Relaxed surfaces of Ac3MgIr (R3m)

Miller indices refer to the conventional cell with roughly a = 10.6 Å, c = 25.9 Å. A slab's termination, or an adsorbate's site, needn't be the most stable one. Unless it was free, the lattice is the bulk crystal's, which may come from another functional.

A (01-11) slab (60 Ac, 20 Ir and 20 Mg atoms), relaxed in r2SCAN+rVV10 with the first 35 atoms held:
100
Lattice="10.5491 0 0 -5.2745 27.4467 0 0 0 28.2687" pbc="T T F"
Mg 0 4.064 12.519
Ac -2.008 26.402 12.715
Ac 2.008 26.402 12.715
Ac 5.275 7.96 13.123
Mg 0 0.941 13.347
Ir 5.275 4.98 13.273
Mg 5.275 15.311 13.259
Ac 1.999 10.124 13.434
Ac 8.55 10.124 13.434
Ac 0 13.546 13.47
Mg 3.698 19.134 13.643
Mg 6.851 19.134 13.643
Ac 0 19.134 13.827
Ac -1.957 22.581 13.794
Ac 1.957 22.581 13.794
Ir 0 8.074 13.934
Ac 5.275 24.781 13.92
Ac 3.312 2.784 14.095
Ac 7.237 2.784 14.095
Ir 2.989 13.825 14.134
Ir 7.56 13.825 14.134
Ac 5.275 11.815 14.428
Ir 5.275 0.486 14.485
Ac 2.19 6.234 14.626
Ac 8.359 6.234 14.626
Mg 5.275 21.348 15.39
Ac -2.008 16.239 15.587
Ac 2.008 16.239 15.587
Ac 0 25.244 15.995
Mg 5.275 5.149 16.131
Ir 0 22.264 16.145
Mg 5.275 18.225 16.218
Ac 0 3.384 16.341
Ac -3.275 27.408 16.305
Ac 3.275 27.408 16.305
Ac 5.275 11.998 8.082
Mg -1.613 12.064 8.112
Mg 1.612 12.064 8.112
Ac 3.337 15.316 8.121
Ac 7.212 15.315 8.121
Ac 0 17.484 8.424
Mg 0 14.216 9.723
Ac 3.326 9.237 9.85
Ac 7.223 9.237 9.85
Ir 5.275 15.142 10.291
Ac 5.275 18.057 10.265
Ac -1.967 20.602 10.389
Ac 1.968 20.602 10.389
Mg 0 11.026 10.549
Ac 0 24.025 10.522
Mg 5.275 25.404 10.631
Ac 5.275 1.631 10.878
Mg 1.6 1.826 10.921
Mg 8.949 1.826 10.921
Ac 3.382 5.118 11.006
Ac 7.166 5.118 11.006
Ir 0 18.538 10.987
Ac 0 7.356 11.22
Ac 3.282 12.992 11.234
Ac 7.266 12.992 11.234
Ir 5.274 10.684 11.473
Ir -3.011 23.85 11.5
Ir 3.012 23.85 11.5
Ac 5.274 21.991 11.592
Ac -2.114 16.521 11.731
Ac 2.113 16.521 11.731
Mg 3.722 8.96 16.532
Mg 6.827 8.96 16.532
Ir 2.894 3.769 16.742
Ir 7.655 3.769 16.742
Ac 0 8.98 16.723
Ac -1.976 12.38 16.686
Ac 1.976 12.38 16.687
Ac -1.988 19.976 16.784
Ac 1.988 19.976 16.784
Ir 5.275 25.397 16.783
Ac 5.275 14.678 16.979
Ac 5.275 1.998 17.411
Ir 0 17.685 17.457
Ac -3.155 23.494 17.579
Ac 3.156 23.494 17.579
Mg 5.274 11.132 18.305
Ac 2.292 5.782 18.696
Ac 8.257 5.782 18.695
Ir 0 11.784 18.809
Ac 0 15.065 18.8
Mg 0 22.262 18.816
Mg 5.274 7.946 18.975
Ir 0 7.615 19.213
Ac -3.219 17.386 19.229
Ac 3.219 17.386 19.23
Ir -2.39 20.818 19.351
Ir 2.39 20.817 19.351
Ac 5.274 20.761 19.435
Ac 1.962 9.714 19.796
Ac 8.587 9.713 19.795
Ir 5.275 15.381 19.863
Ac 0 19.238 20.16
Ac 3.213 13.521 20.257
Ac 7.336 13.521 20.257

A (12-35) slab (60 Ac, 20 Ir and 20 Mg atoms), relaxed in r2SCAN+rVV10 with the first 45 atoms held:
100
Lattice="10.5605 0 0 5.2688 27.4084 0 0 0 27.0137" pbc="T T F"
Ac 8.549 22.219 11.59
Ac 12.616 22.427 11.556
Ac 0.104 0.499 11.694
Ir 5.427 16.619 11.659
Ac 10.619 13.43 11.95
Mg 7.095 18.937 11.86
Ir 2.441 2.44 12.042
Ir 8.347 2.456 11.988
Ac 13.973 18.889 12.028
Ir 10.508 24.371 12.028
Ac 5.468 7.912 12.077
Ac 3.385 11.301 12.288
Ac 7.355 11.251 12.275
Mg 1.765 7.781 12.54
Mg 9.094 7.795 12.49
Ac 12.616 26.274 12.645
Ac 5.349 2.259 12.683
Ac 10.665 4.276 12.763
Mg 10.669 17.036 12.786
Ac 8.549 26.434 12.783
Ir 5.427 21.017 12.903
Ac 5.339 24.088 13.029
Ac 3.385 15.066 13.353
Ac 7.355 15.115 13.369
Mg 10.669 20.07 13.645
Ac 7.347 5.169 14.429
Ac 3.28 4.961 14.463
Ir 5.427 26.769 14.531
Ac 10.665 10.65 14.567
Mg 1.826 1.679 14.732
Ac 10.619 23.58 14.822
Ac 8.704 1.632 14.9
Ir 5.239 7.113 14.9
Ir 2.441 12.591 14.915
Ir 8.347 12.606 14.861
Ac 5.468 18.063 14.95
Ac 7.355 21.402 15.148
Ac 13.945 21.451 15.16
Mg 9.094 17.946 15.362
Mg 12.325 17.932 15.413
Ac 7.347 9.016 15.517
Ac 5.349 12.409 15.556
Ac 10.665 14.427 15.635
Ac 3.28 9.176 15.655
Mg 10.669 27.187 15.659
Mg 5.414 27.247 8.176
Ac 12.461 12.525 8.646
Ac 8.261 12.231 8.692
Ac 5.263 17.91 8.746
Ac 3.808 9 8.849
Ac 10.714 3.344 8.906
Ir 10.355 14.214 9.181
Ac 10.551 25.116 9.326
Ir 13.526 19.581 9.41
Ac 3.264 1.229 9.489
Ac 7.511 1.179 9.457
Ir 5.504 6.858 9.513
Mg 7.502 8.75 9.53
Ir 7.66 19.517 9.468
Ac 10.54 19.727 9.487
Ac 12.428 16.299 9.626
Mg 14.329 25.091 9.701
Ac 5.389 21.452 9.804
Mg 6.92 25.063 9.792
Ac 8.456 16.449 9.915
Mg 10.69 6.88 9.95
Ir 5.655 10.878 10.087
Ac 5.204 14.011 10.205
Ac 7.518 4.947 10.368
Ac 3.366 5.015 10.416
Mg 10.682 9.956 10.672
Ir 10.691 3.614 15.967
Ac 10.655 6.767 15.971
Ac 13.942 25.228 16.261
Ac 7.398 25.262 16.269
Mg 5.387 2.815 16.518
Ir 10.55 9.442 17.312
Ac 7.341 15.433 17.336
Ac 10.613 20.712 17.289
Ir 8.434 22.694 17.434
Mg 12.371 11.825 17.527
Ac 3.319 15.156 17.521
Ir 12.85 22.664 17.467
Ac 0.258 0.753 17.688
Ac 5.26 6.329 17.659
Ir 5.31 17.379 17.812
Ac 8.858 11.893 17.884
Ac 2.077 4.016 18.025
Mg 3.846 0.635 18.11
Mg 7.071 0.613 18.094
Ac 8.67 4.022 18.056
Ir 10.973 14.147 18.341
Mg 5.354 10.059 18.401
Ac 13.952 19.381 18.426
Ac 7.269 19.355 18.476
Ac 5.382 22.863 18.468
Ac 10.658 24.308 18.642
Ac 10.642 16.802 18.887
Ac 8.606 8.051 19.026
Ac 1.931 8.49 19.149
